Relaxed surfaces of YThAs2 (R-3m)

Miller indices refer to the conventional cell with roughly a = 4.2 Å, c = 20.5 Å. A slab's termination, or an adsorbate's site, needn't be the most stable one. Unless it was free, the lattice is the bulk crystal's, which may come from another functional.

A (10-14) slab (10 As, 5 Th and 5 Y atoms), relaxed in r2SCAN+rVV10:
20
Lattice="4.1805 0 0 0 8.3234 0 0 0 27.4792" pbc="T T F"
As 0 4.187 7.732
As 0 8.293 7.76
Th 2.09 2.067 7.957
Y 2.09 6.248 7.985
As 2.09 2.035 10.824
Th 0 4.173 10.804
As 2.09 6.298 10.776
Y 0 8.321 10.786
As 0 0.067 13.698
Y 2.09 2.1 13.74
Th 2.09 6.261 13.74
As 0 4.132 13.781
Th 0 0.027 16.675
As 2.09 2.164 16.656
Y 0 4.202 16.693
As 2.09 6.224 16.703
Th 2.09 2.132 19.522
Y 2.09 6.275 19.494
As 0 0.013 19.747
As 0 4.23 19.719
